Relaxed structures: MnB

Films of MnB with (100) faces were cut to different thicknesses. Each has the bulk's composition, and bare surfaces. The in-plane lattice was held at the bulk's, and all atoms relaxed.

The (100) surface of MnB (Cmcm), 4.4 Å film, spin-polarized, relaxed in r2SCAN:
12
Lattice="2.9451 0 0 0 7.6232 0 0 0 15.913" pbc="T T F"
Mn 2.209 2.666 6.439
Mn 0.736 4.957 6.439
B 2.209 0.433 6.604
B 0.736 7.191 6.604
Mn 0.736 1.138 7.956
B 0.736 3.283 7.956
B 2.209 4.34 7.956
Mn 2.209 6.485 7.956
B 2.209 0.433 9.309
B 0.736 7.191 9.309
Mn 2.209 2.666 9.474
Mn 0.736 4.957 9.474

The (100) surface of MnB (Cmcm), 4.4 Å film, spin-polarized, relaxed in PBEsol:
12
Lattice="2.9359 0 0 0 7.5317 0 0 0 15.913" pbc="T T F"
B 2.202 0.459 6.566
Mn 2.202 2.624 6.564
Mn 0.734 4.908 6.564
B 0.734 7.073 6.566
Mn 0.734 1.079 7.956
B 0.734 3.224 7.956
B 2.202 4.308 7.956
Mn 2.202 6.453 7.956
B 2.202 0.459 9.347
Mn 2.202 2.624 9.349
Mn 0.734 4.908 9.349
B 0.734 7.073 9.347

The (100) surface of MnB (Cmcm), 5.8 Å film, spin-polarized, relaxed in r2SCAN:
16
Lattice="2.9451 0 0 0 7.6232 0 0 0 17.3694" pbc="T T F"
Mn 2.209 2.619 6.385
Mn 0.736 5.004 6.385
B 2.209 0.407 6.6
B 0.736 7.216 6.6
B 0.736 3.285 7.889
B 2.209 4.339 7.889
Mn 0.736 1.113 8.016
Mn 2.209 6.51 8.016
Mn 2.209 2.698 9.354
Mn 0.736 4.925 9.354
B 2.209 0.527 9.48
B 0.736 7.096 9.48
B 0.736 3.404 10.769
B 2.209 4.219 10.769
Mn 0.736 1.193 10.984
Mn 2.209 6.431 10.984

The (100) surface of MnB (Cmcm), 5.8 Å film, spin-polarized, relaxed in PBEsol:
16
Lattice="2.9359 0 0 0 7.5317 0 0 0 17.3694" pbc="T T F"
B 2.202 0.464 6.587
Mn 2.202 2.569 6.579
Mn 0.734 4.963 6.579
B 0.734 7.068 6.587
B 0.734 3.247 7.92
B 2.202 4.285 7.92
Mn 0.734 1.06 7.969
Mn 2.202 6.471 7.969
B 2.202 0.519 9.45
Mn 2.202 2.706 9.4
Mn 0.734 4.826 9.4
B 0.734 7.013 9.45
Mn 0.734 1.197 10.79
B 0.734 3.302 10.783
B 2.202 4.23 10.783
Mn 2.202 6.335 10.79

The (100) surface of MnB (Cmcm), 7.3 Å film, spin-polarized, relaxed in r2SCAN:
20
Lattice="2.9451 0 0 0 7.6232 0 0 0 18.8259" pbc="T T F"
Mn 2.209 2.649 6.385
Mn 0.736 4.975 6.385
B 2.209 0.421 6.57
B 0.736 7.203 6.57
B 0.736 3.298 7.907
B 2.209 4.325 7.907
Mn 0.736 1.135 7.956
Mn 2.209 6.488 7.956
B 2.209 0.516 9.413
Mn 2.209 2.718 9.413
Mn 0.736 4.905 9.413
B 0.736 7.107 9.413
Mn 0.736 1.135 10.87
B 0.736 3.298 10.919
B 2.209 4.325 10.919
Mn 2.209 6.488 10.87
B 2.209 0.421 12.256
B 0.736 7.203 12.256
Mn 2.209 2.649 12.441
Mn 0.736 4.975 12.441

The (100) surface of MnB (Cmcm), 7.3 Å film, spin-polarized, relaxed in PBEsol:
20
Lattice="2.9359 0 0 0 7.5317 0 0 0 18.8259" pbc="T T F"
B 2.202 0.463 6.575
Mn 2.202 2.589 6.59
Mn 0.734 4.942 6.59
B 0.734 7.069 6.575
B 0.734 3.235 7.943
B 2.202 4.297 7.943
Mn 0.734 1.066 7.972
Mn 2.202 6.466 7.972
B 2.202 0.522 9.413
Mn 2.202 2.71 9.413
Mn 0.734 4.822 9.413
B 0.734 7.01 9.413
Mn 0.734 1.066 10.854
B 0.734 3.235 10.883
B 2.202 4.297 10.883
Mn 2.202 6.466 10.854
Mn 2.202 2.589 12.236
Mn 0.734 4.942 12.236
B 2.202 0.463 12.251
B 0.734 7.069 12.251

The (100) surface of MnB (Cmcm), 8.7 Å film, spin-polarized, relaxed in r2SCAN:
24
Lattice="2.9451 0 0 0 7.6232 0 0 0 20.2824" pbc="T T F"
Mn 2.209 2.644 6.363
Mn 0.736 4.979 6.363
B 2.209 0.421 6.57
B 0.736 7.202 6.57
B 0.736 3.289 7.878
B 2.209 4.334 7.878
Mn 0.736 1.13 7.957
Mn 2.209 6.493 7.957
B 2.209 0.513 9.421
Mn 2.209 2.707 9.368
Mn 0.736 4.916 9.368
B 0.736 7.11 9.421
Mn 0.736 1.105 10.915
B 0.736 3.299 10.861
B 2.209 4.324 10.861
Mn 2.209 6.519 10.915
Mn 2.209 2.681 12.326
Mn 0.736 4.942 12.326
B 2.209 0.522 12.404
B 0.736 7.101 12.404
B 0.736 3.391 13.712
B 2.209 4.232 13.712
Mn 0.736 1.168 13.919
Mn 2.209 6.456 13.919

The (100) surface of MnB (Cmcm), 8.7 Å film, spin-polarized, relaxed in PBEsol:
24
Lattice="2.9359 0 0 0 7.5317 0 0 0 20.2824" pbc="T T F"
B 2.202 0.464 6.581
Mn 2.202 2.593 6.595
Mn 0.734 4.939 6.595
B 0.734 7.068 6.581
B 0.734 3.238 7.948
B 2.202 4.294 7.948
Mn 0.734 1.07 7.967
Mn 2.202 6.462 7.967
B 2.202 0.521 9.42
Mn 2.202 2.7 9.425
Mn 0.734 4.831 9.425
B 0.734 7.011 9.42
Mn 0.734 1.066 10.858
B 0.734 3.245 10.862
B 2.202 4.287 10.862
Mn 2.202 6.466 10.858
B 2.202 0.528 12.335
Mn 2.202 2.696 12.315
Mn 0.734 4.836 12.315
B 0.734 7.004 12.335
Mn 0.734 1.173 13.688
B 0.734 3.302 13.701
B 2.202 4.23 13.701
Mn 2.202 6.359 13.688
